Relaxed structures: R-3m Ba2NF(10-14) on F-43m ZnSe(100)

2 cells of Ba2NF(10-14) on 4 of ZnSe(100), with [20-2-1] along [01-1]; the film is strained by +0.4% and −0.4% in the plane and +0.2% along its normal. The learned potential PET-MAD placed the film on the substrate, for up to three pairs of terminations. DFT then relaxed up to 6 Å on each side of the interface, with the rest of the substrate held and the rest of the film rigid, and the same atoms of each slab alone.

The interface (32 Ba, 16 F, 16 N, 28 Se and 28 Zn atoms), relaxed in r2SCAN+rVV10:
120
Lattice="0 7.9828 0 -7.9828 0 0 0 0 53.76" pbc="T T F"
Zn -5.993 2.002 6.797
Zn -2.001 5.994 6.797
Se -3.754 1.996 6.916
Se -0.246 1.997 6.92
Se -7.745 5.988 6.916
Se -4.238 5.988 6.92
Zn -3.996 0.002 8.383
Zn -0.004 0 8.382
Zn -3.995 3.991 8.382
Zn -0.005 3.993 8.383
Se -5.991 0.011 9.812
Se -5.992 3.98 9.811
Se -2 4.002 9.812
Se -2.001 7.972 9.811
Zn -5.987 1.996 11.223
Zn -1.996 1.996 11.223
Zn -5.987 5.987 11.223
Zn -1.996 5.987 11.223
Se -3.991 1.996 12.635
Se 0 1.996 12.635
Se -3.991 5.987 12.635
Se 0 5.987 12.635
Zn -3.991 0 14.046
Zn 0 0 14.046
Zn -3.991 3.991 14.046
Zn 0 3.991 14.046
Se -5.987 0 15.457
Se -1.996 0 15.457
Se -5.987 3.991 15.457
Se -1.996 3.991 15.457
Zn -5.987 1.996 16.868
Zn -1.996 1.996 16.868
Zn -5.987 5.987 16.868
Zn -1.996 5.987 16.868
Se -3.991 1.996 18.279
Se 0 1.996 18.279
Se -3.991 5.987 18.279
Se 0 5.987 18.279
Zn -3.992 0 19.699
Zn -0.003 0.003 19.712
Zn -7.981 3.99 19.666
Zn -3.993 3.99 19.683
Se -5.976 0.011 21.14
Se -2.011 0.015 21.145
Se -6 3.982 21.059
Se -1.982 3.986 21.055
Zn -6.064 5.92 22.512
Zn -1.883 5.92 22.511
Zn -6.09 2.073 22.563
Zn -1.917 2.085 22.563
Zn -3.995 0.03 23.625
Se -3.971 5.766 23.928
Se -0.015 1.841 24.022
Se -4.007 2.265 23.983
Se -7.966 6.073 23.987
Zn -7.937 3.949 25.198
Ba -5.776 5.878 26.907
Ba -1.981 6.005 26.941
Ba -5.918 2.037 27.145
Ba -2.128 2.203 27.112
N -7.88 4.022 27.061
F -3.936 7.97 27.243
N -3.756 4.234 27.404
F -7.632 7.872 27.353
F -5.954 6.048 29.712
F -1.897 6.112 29.736
N -5.955 2.09 29.812
Ba -7.959 3.929 29.754
N -1.942 2.04 29.861
Ba -3.95 3.996 29.898
Ba -7.938 0.169 29.959
Ba -3.941 0.182 29.985
Ba -5.93 1.966 32.646
Ba -1.939 1.966 32.646
N -7.926 0.085 32.727
N -3.935 0.085 32.727
F -7.926 4.077 32.727
F -3.935 4.077 32.727
Ba -5.93 6.187 32.807
Ba -1.939 6.187 32.807
Ba -7.926 0.001 35.476
Ba -3.935 0.001 35.476
F -5.93 2.112 35.557
F -1.939 2.112 35.557
Ba -7.926 4.222 35.637
Ba -3.935 4.222 35.637
N -5.93 6.103 35.557
N -1.939 6.103 35.557
Ba -5.93 6.019 38.306
Ba -1.939 6.019 38.306
F -7.926 0.146 38.386
F -3.935 0.146 38.386
N -7.926 4.138 38.386
N -3.935 4.138 38.386
Ba -5.93 2.257 38.467
Ba -1.939 2.257 38.467
Ba -7.926 4.054 41.136
Ba -3.935 4.054 41.136
N -5.93 2.173 41.216
N -1.939 2.173 41.216
F -5.93 6.164 41.216
F -1.939 6.164 41.216
Ba -7.926 0.292 41.297
Ba -3.935 0.292 41.297
Ba -5.932 2.131 43.993
Ba -1.94 2.131 43.993
N -7.926 0.291 44.099
N -3.935 0.291 44.099
Ba -5.934 6.369 44.12
Ba -1.943 6.369 44.12
F -7.921 4.246 44.212
F -3.929 4.246 44.212
N -5.925 6.209 46.659
N -1.933 6.209 46.659
Ba -7.933 0.168 46.779
Ba -3.941 0.168 46.779
F -5.916 2.346 46.822
F -1.925 2.346 46.822
Ba -7.92 4.522 47.009
Ba -3.929 4.522 47.009

The strained slab of R-3m Ba2NF(10-14) alone (32 Ba, 16 F and 16 N atoms), relaxed in r2SCAN+rVV10:
64
Lattice="0 7.9828 0 -7.9828 0 0 0 0 33.6" pbc="T T F"
Ba -5.96 5.899 6.812
Ba -1.968 5.899 6.812
F -7.967 0.071 7.006
F -3.976 0.073 7.005
Ba -5.958 2.25 7.005
Ba -1.966 2.25 7.005
N -7.962 4.204 7.161
N -3.97 4.205 7.161
F -5.957 6.144 9.552
F -1.966 6.145 9.552
N -5.955 2.105 9.665
N -1.963 2.104 9.665
Ba -7.954 4.037 9.696
Ba -3.963 4.037 9.696
Ba -7.949 0.247 9.769
Ba -3.957 0.247 9.769
Ba -5.948 2.061 12.476
Ba -1.957 2.061 12.476
N -7.944 0.179 12.556
N -3.953 0.179 12.556
F -7.944 4.171 12.556
F -3.953 4.171 12.556
Ba -5.948 6.281 12.637
Ba -1.957 6.281 12.637
Ba -7.944 0.096 15.305
Ba -3.953 0.096 15.305
F -5.948 2.206 15.386
F -1.957 2.206 15.386
N -5.948 6.197 15.386
N -1.957 6.197 15.386
Ba -7.944 4.316 15.466
Ba -3.953 4.316 15.466
Ba -5.948 6.113 18.135
Ba -1.957 6.113 18.135
F -7.944 0.241 18.216
F -3.953 0.241 18.216
N -7.944 4.232 18.216
N -3.953 4.232 18.216
Ba -5.948 2.351 18.296
Ba -1.957 2.351 18.296
N -5.948 2.267 21.046
N -1.957 2.267 21.046
Ba -7.944 4.148 20.965
Ba -3.953 4.148 20.965
F -5.948 6.258 21.046
F -1.957 6.258 21.046
Ba -7.944 0.386 21.126
Ba -3.953 0.386 21.126
Ba -5.95 2.226 23.822
Ba -1.958 2.226 23.822
N -7.944 0.385 23.928
N -3.953 0.385 23.928
Ba -5.952 6.463 23.949
Ba -1.961 6.463 23.949
F -7.938 4.34 24.042
F -3.947 4.34 24.042
N -5.943 6.303 26.489
N -1.951 6.303 26.489
Ba -7.95 0.262 26.609
Ba -3.959 0.262 26.609
F -5.934 2.44 26.651
F -1.943 2.44 26.651
Ba -7.938 4.616 26.839
Ba -3.946 4.616 26.839

The interface (32 Ba, 16 F, 16 N, 28 Se and 28 Zn atoms), relaxed in r2SCAN+rVV10:
120
Lattice="0 7.9828 0 -7.9828 0 0 0 0 56" pbc="T T F"
Se -0.01 1.993 6.631
Se -4.001 5.985 6.631
Zn -0.003 0.492 8.357
Zn -0.001 3.499 8.354
Zn -3.995 4.484 8.357
Zn -3.992 7.491 8.354
Se -5.989 0.002 9.675
Se -2.001 0.002 9.678
Se -5.992 3.994 9.678
Se -1.997 3.993 9.675
Zn -5.965 1.998 11.104
Zn -2.016 1.999 11.106
Zn -6.007 5.99 11.106
Zn -1.974 5.989 11.104
Se -3.991 1.996 12.511
Se 0 1.996 12.511
Se -3.991 5.987 12.511
Se 0 5.987 12.511
Zn -3.991 0 13.922
Zn 0 0 13.922
Zn -3.991 3.991 13.922
Zn 0 3.991 13.922
Se -5.987 0 15.333
Se -1.996 0 15.333
Se -5.987 3.991 15.333
Se -1.996 3.991 15.333
Zn -5.987 1.996 16.745
Zn -1.996 1.996 16.745
Zn -5.987 5.987 16.745
Zn -1.996 5.987 16.745
Se -3.991 1.996 18.156
Se 0 1.996 18.156
Se -3.991 5.987 18.156
Se 0 5.987 18.156
Zn -3.991 0 19.567
Zn 0 0 19.567
Zn -3.991 3.991 19.567
Zn 0 3.991 19.567
Se -5.985 0.001 20.974
Se -2.003 0.001 20.973
Se -5.986 3.992 20.964
Se -2.004 3.992 21.004
Zn -5.976 2.014 22.375
Zn -2.023 1.964 22.408
Zn -5.976 5.971 22.375
Zn -2.022 6.021 22.408
Se -7.973 2.039 23.791
Se -4.02 2.037 23.849
Se -7.972 5.947 23.791
Se -4.021 5.948 23.849
Zn -7.546 0.002 24.926
Zn -4.527 0.001 24.983
Zn -0.931 3.993 25.05
Zn -3.268 3.993 25.27
Se -6.081 0.006 26.754
Se -2.395 4.003 27.656
Ba -4.455 1.901 29.16
Ba -4.454 6.106 29.16
Ba -0.66 1.898 29.429
Ba -0.655 6.105 29.429
F -6.543 4.024 29.538
N -2.675 0.019 29.6
N -2.697 4.005 29.562
F -6.529 0.015 29.745
F -4.657 2.008 31.992
F -4.656 6.004 31.993
Ba -2.566 0.013 32.149
Ba -2.512 4.004 32.115
N -0.644 2.035 32.162
Ba -6.721 4.003 32.223
N -0.644 5.977 32.16
Ba -6.731 0.012 32.334
N -6.633 0.013 35.036
F -2.641 0.013 35.036
Ba -0.531 2.009 34.955
N -6.633 4.005 35.036
F -2.641 4.005 35.036
Ba -0.531 6 34.955
Ba -4.752 2.009 35.116
Ba -4.752 6 35.116
Ba -6.549 0.013 37.785
Ba -6.549 4.005 37.785
Ba -2.787 0.013 37.946
N -4.668 2.009 37.866
F -0.676 2.009 37.866
Ba -2.787 4.005 37.946
N -4.668 6 37.866
F -0.676 6 37.866
Ba -4.584 2.009 40.615
Ba -4.584 6 40.615
F -6.694 0.013 40.695
N -2.703 0.013 40.695
F -6.694 4.005 40.695
N -2.703 4.005 40.695
Ba -0.821 2.009 40.776
Ba -0.821 6 40.776
Ba -2.619 0.013 43.445
Ba -2.619 4.005 43.445
F -4.729 2.009 43.525
N -0.738 2.009 43.525
F -4.729 6 43.525
N -0.738 6 43.525
Ba -6.839 0.013 43.606
Ba -6.839 4.005 43.606
Ba -0.696 2.011 46.302
Ba -0.696 6.002 46.302
N -6.838 0.013 46.408
Ba -4.934 2.013 46.429
N -6.838 4.005 46.408
Ba -4.934 6.004 46.429
F -2.811 0.008 46.521
F -2.811 3.999 46.521
N -4.774 2.003 48.968
N -4.774 5.995 48.968
Ba -6.715 0.02 49.089
F -0.91 1.995 49.131
Ba -6.715 4.011 49.089
F -0.91 5.986 49.131
Ba -3.087 0.007 49.318
Ba -3.087 3.999 49.318
